Relaxed surfaces of NiIrO4 (Cmmm)

Miller indices refer to the conventional cell with roughly a = 6.4 Å, b = 6.5 Å, c = 3.1 Å. A slab's termination, or an adsorbate's site, needn't be the most stable one. Unless it was free, the lattice is the bulk crystal's, which may come from another functional.

A (110) slab (12 Ir, 12 Ni and 48 O atoms), relaxed in r2SCAN:
72
Lattice="6.1349 0 0 3.0675 8.9148 0 0 0 27.683" pbc="T T F"
Ni 6.135 0.047 7.57
Ni 6.135 4.495 7.582
O 1.499 3.68 7.98
O 4.636 3.68 7.98
O 4.558 8.137 7.987
O 7.712 8.137 7.987
O 3.067 1.602 8.545
O 6.135 1.597 8.518
O 6.135 6.069 8.481
O 3.067 6.027 8.578
Ir 1.567 2.487 9.386
Ir 4.568 2.487 9.386
Ir 4.583 6.936 9.385
Ir 7.687 6.936 9.385
O 3.067 3.398 10.231
O 6.135 3.384 10.22
O 3.067 7.849 10.244
O 6.135 7.846 10.203
O 1.54 1.204 10.724
O 4.595 1.204 10.724
O 4.615 5.664 10.728
O 7.655 5.664 10.728
Ni 3.067 0.32 11.605
Ni 6.135 0.341 11.625
Ni 3.067 4.808 11.629
Ni 6.135 4.772 11.607
O 1.532 3.922 12.503
O 4.603 3.922 12.503
O 4.608 8.379 12.5
O 7.661 8.379 12.5
O 3.067 1.746 12.98
O 6.135 1.742 12.992
O 3.067 6.208 12.987
O 6.135 6.2 12.988
Ir 1.536 2.639 13.84
Ir 4.599 2.639 13.84
Ir 4.604 7.099 13.841
Ir 7.666 7.099 13.841
O 3.067 3.539 14.694
O 6.135 3.531 14.695
O 3.067 7.997 14.69
O 6.135 7.993 14.702
O 1.541 1.36 15.181
O 4.594 1.36 15.181
O 4.599 5.817 15.179
O 7.671 5.817 15.179
Ni 3.067 0.504 16.077
Ni 6.135 0.483 16.057
Ni 6.135 4.931 16.053
Ni 3.067 4.967 16.075
O 1.548 4.075 16.954
O 4.587 4.075 16.954
O 4.607 8.535 16.958
O 7.663 8.535 16.958
O 6.135 1.889 17.437
O 3.067 1.893 17.479
O 6.135 6.34 17.451
O 3.067 6.355 17.462
Ir 1.515 2.802 18.297
Ir 4.619 2.802 18.297
Ir 4.635 7.252 18.296
Ir 7.635 7.252 18.296
O 6.135 3.712 19.104
O 6.135 8.137 19.136
O 3.067 3.67 19.2
O 3.067 8.142 19.163
O 1.491 1.602 19.695
O 4.644 1.602 19.695
O 4.566 6.059 19.702
O 7.703 6.059 19.702
Ni 6.135 0.777 20.112
Ni 3.067 5.244 20.1
